Relaxed structures from a DFT study of these cases:
- Au (Fm-3m)
- pseudomorphic Au on Mo(110)

They can include metastable forms and reference structures, such as a clean host or a free molecule. Learned potentials proposed many of the starting structures, and made any amorphous part.

Whole layers (AuMo8), relaxed in r2SCAN+rVV10 with the first 2 atoms held:
9
Lattice="2.7222 0 0 1.8148 2.5665 0 0 0 37.6" pbc="T T F"
Mo 0 0 2
Mo 0.907 1.283 4.223
Mo 2.721 0 6.448
Mo 3.629 1.284 8.674
Mo 2.72 0.001 10.9
Mo 3.626 1.285 13.124
Mo 2.713 0.004 15.353
Mo 3.611 1.291 17.509
Au 2.202 2.288 19.854

Whole layers (AuMo8), relaxed in r2SCAN+rVV10 with the first 2 atoms held:
9
Lattice="2.7222 0 0 1.8148 2.5665 0 0 0 37.6" pbc="T T F"
Mo 0 0 2
Mo 0.907 1.283 4.223
Mo 2.721 0 6.447
Mo 3.627 1.284 8.673
Mo 4.534 2.566 10.9
Mo 3.626 1.282 13.123
Mo 1.815 2.562 15.352
Mo 0.915 1.274 17.507
Au 2.32 0.28 19.853

Whole layers (AuMo8), relaxed in PBEsol with the first 2 atoms held:
9
Lattice="2.7103 0 0 1.8069 2.5553 0 0 0 37.4361" pbc="T T F"
Mo 0 0 1.991
Mo 0.903 1.278 4.204
Mo 2.709 0.001 6.417
Mo 3.61 1.28 8.632
Mo 2.706 0.003 10.849
Mo 3.609 1.281 13.062
Mo 2.709 0.001 15.281
Mo 0.906 1.269 17.431
Au 2.292 0.288 19.76

Whole layers (AuMo8), relaxed in rev-vdW-DF2 with the first 2 atoms held:
9
Lattice="2.7268 0 0 1.8179 2.5708 0 0 0 37.6635" pbc="T T F"
Mo 0 0 2.003
Mo 0.909 1.285 4.23
Mo 2.727 0.001 6.456
Mo 3.635 1.287 8.684
Mo 2.726 0.002 10.915
Mo 3.636 1.288 13.141
Mo 1.823 2.57 15.374
Mo 0.921 1.279 17.535
Au 2.311 0.295 19.898

Whole layers (AuMo8), relaxed in RPBE with the first 2 atoms held:
9
Lattice="2.7495 0 0 1.833 2.5923 0 0 0 37.9779" pbc="T T F"
Mo 0 0 2.02
Mo 0.917 1.296 4.265
Mo 0.001 0.001 6.511
Mo 3.667 1.298 8.758
Mo 0.002 0.002 11.007
Mo 0.919 1.298 13.252
Mo 1.839 2.591 15.505
Mo 0.931 1.292 17.678
Au 2.334 0.298 20.084

Whole layers (Au2Mo8), relaxed in r2SCAN+rVV10 with the first 2 atoms held:
10
Lattice="2.7222 0 0 1.8148 2.5665 0 0 0 37.6" pbc="T T F"
Mo 0 0 2
Mo 0.907 1.283 4.223
Mo 2.723 0.003 6.448
Mo 3.631 1.289 8.673
Mo 2.724 0.009 10.9
Mo 3.632 1.295 13.124
Mo 0.008 0.01 15.347
Mo 0.934 1.284 17.52
Au 2.304 0.317 19.848
Au 2.752 1.926 22.296

Whole layers (Au2Mo8), relaxed in PBEsol with the first 2 atoms held:
10
Lattice="2.7103 0 0 1.8069 2.5553 0 0 0 37.4361" pbc="T T F"
Mo 0 0 1.991
Mo 0.903 1.278 4.204
Mo 4.514 2.553 6.417
Mo 3.608 1.273 8.632
Mo 4.508 2.548 10.849
Mo 3.601 1.27 13.063
Mo 4.507 2.542 15.275
Mo 0.911 1.25 17.443
Au 2.257 0.294 19.758
Au 2.705 1.89 22.183

Whole layers (Au2Mo8), relaxed in rev-vdW-DF2 with the first 2 atoms held:
10
Lattice="2.7268 0 0 1.8179 2.5708 0 0 0 37.6635" pbc="T T F"
Mo 0 0 2.003
Mo 0.909 1.285 4.23
Mo 2.726 0 6.457
Mo 3.635 1.286 8.684
Mo 2.725 0 10.915
Mo 3.633 1.286 13.142
Mo 1.819 2.568 15.368
Mo 0.929 1.27 17.546
Au 2.283 0.31 19.891
Au 2.709 1.937 22.378

Whole layers (Au2Mo8), relaxed in RPBE with the first 2 atoms held:
10
Lattice="2.7495 0 0 1.833 2.5923 0 0 0 37.9779" pbc="T T F"
Mo 0 0 2.02
Mo 0.917 1.296 4.265
Mo 1.831 2.589 6.511
Mo 3.661 1.291 8.758
Mo 4.575 2.584 11.007
Mo 3.656 1.286 13.252
Mo 1.825 2.577 15.499
Mo 0.924 1.268 17.69
Au 2.289 0.295 20.071
Au 2.688 1.942 22.637

Whole layers (Au3Mo8), relaxed in r2SCAN+rVV10 with the first 2 atoms held:
11
Lattice="2.7222 0 0 1.8148 2.5665 0 0 0 37.6" pbc="T T F"
Mo 0 0 2
Mo 0.907 1.283 4.223
Mo 2.722 0.002 6.448
Mo 3.629 1.287 8.674
Mo 2.722 0.005 10.9
Mo 3.629 1.291 13.125
Mo 0.006 0.005 15.349
Mo 0.929 1.278 17.527
Au 2.323 0.296 19.849
Au 2.784 1.894 22.274
Au 2.201 0.376 24.732

Whole layers (Au3Mo8), relaxed in r2SCAN+rVV10 with the first 2 atoms held:
11
Lattice="2.7222 0 0 1.8148 2.5665 0 0 0 37.6" pbc="T T F"
Mo 0 0 2
Mo 0.907 1.283 4.223
Mo 2.721 0 6.448
Mo 3.627 1.284 8.674
Mo 2.719 0.001 10.899
Mo 3.624 1.285 13.124
Mo 1.814 2.563 15.347
Mo 0.922 1.269 17.524
Au 2.312 0.287 19.846
Au 2.725 1.911 22.27
Au 1.394 0.93 24.726

Whole layers (Au3Mo8), relaxed in PBEsol with the first 2 atoms held:
11
Lattice="2.7103 0 0 1.8069 2.5553 0 0 0 37.4361" pbc="T T F"
Mo 0 0 1.991
Mo 0.903 1.278 4.204
Mo 2.71 0.001 6.417
Mo 3.613 1.279 8.632
Mo 2.709 0.002 10.848
Mo 3.612 1.281 13.062
Mo 1.811 2.555 15.274
Mo 0.925 1.264 17.446
Au 2.296 0.296 19.757
Au 2.744 1.888 22.163
Au 1.445 0.891 24.583

Whole layers (Au3Mo8), relaxed in rev-vdW-DF2 with the first 2 atoms held:
11
Lattice="2.7268 0 0 1.8179 2.5708 0 0 0 37.6635" pbc="T T F"
Mo 0 0 2.003
Mo 0.909 1.285 4.23
Mo 2.726 0 6.456
Mo 3.634 1.286 8.684
Mo 2.724 0.001 10.914
Mo 3.632 1.287 13.141
Mo 1.82 2.568 15.367
Mo 0.929 1.27 17.55
Au 2.305 0.298 19.89
Au 2.731 1.916 22.347
Au 1.394 0.935 24.836

Whole layers (Au3Mo8), relaxed in RPBE with the first 2 atoms held:
11
Lattice="2.7495 0 0 1.833 2.5923 0 0 0 37.9779" pbc="T T F"
Mo 0 0 2.02
Mo 0.917 1.296 4.265
Mo 2.75 0.002 6.512
Mo 3.666 1.3 8.759
Mo 2.749 0.006 11.008
Mo 3.666 1.305 13.254
Mo 0.005 0.005 15.5
Mo 0.94 1.293 17.697
Au 2.328 0.311 20.074
Au 2.712 1.979 22.602
Au 1.321 1.028 25.189

Whole layers (AuMo8), relaxed in r2SCAN+rVV10 with the first 2 atoms held:
9
Lattice="2.7222 0 0 1.8148 2.5665 0 0 0 37.6" pbc="T T F"
Mo 0 0 2
Mo 0.907 1.283 4.223
Mo 0.002 0 6.448
Mo 0.912 1.283 8.674
Mo 1.823 2.565 10.903
Mo 0.911 1.285 13.124
Mo 2.715 0.011 15.304
Au 1.25 1.046 17.667
Mo 2.632 1.996 19.994

Whole layers (AuMo8), relaxed in r2SCAN+rVV10 with the first 2 atoms held:
9
Lattice="2.7222 0 0 1.8148 2.5665 0 0 0 37.6" pbc="T T F"
Mo 0 0 2
Mo 0.907 1.283 4.223
Mo 4.536 2.566 6.448
Mo 3.628 1.283 8.673
Mo 2.719 0 10.902
Mo 0.909 1.28 13.124
Mo 1.826 2.555 15.303
Au 3.29 1.522 17.661
Mo 1.939 2.478 19.98

Whole layers (AuMo8), relaxed in PBEsol with the first 2 atoms held:
9
Lattice="2.7103 0 0 1.8069 2.5553 0 0 0 37.4361" pbc="T T F"
Mo 0 0 1.991
Mo 0.903 1.278 4.204
Mo 1.808 2.554 6.418
Mo 0.905 1.276 8.633
Mo 1.808 2.554 10.852
Mo 0.912 1.271 13.062
Mo 1.83 2.539 15.235
Au 3.261 1.529 17.584
Mo 1.918 2.479 19.892

Whole layers (AuMo8), relaxed in rev-vdW-DF2 with the first 2 atoms held:
9
Lattice="2.7268 0 0 1.8179 2.5708 0 0 0 37.6635" pbc="T T F"
Mo 0 0 2.003
Mo 0.909 1.285 4.23
Mo 1.819 2.57 6.456
Mo 0.911 1.284 8.684
Mo 1.819 2.57 10.916
Mo 0.918 1.28 13.14
Mo 1.84 2.556 15.323
Au 3.279 1.541 17.697
Mo 1.924 2.499 20.034

Whole layers (AuMo8), relaxed in RPBE with the first 2 atoms held:
9
Lattice="2.7495 0 0 1.833 2.5923 0 0 0 37.9779" pbc="T T F"
Mo 0 0 2.02
Mo 0.917 1.296 4.265
Mo 1.833 2.592 6.512
Mo 0.916 1.296 8.759
Mo 2.748 0 11.009
Mo 0.921 1.292 13.254
Mo 1.849 2.579 15.451
Au 3.308 1.549 17.864
Mo 1.943 2.515 20.23
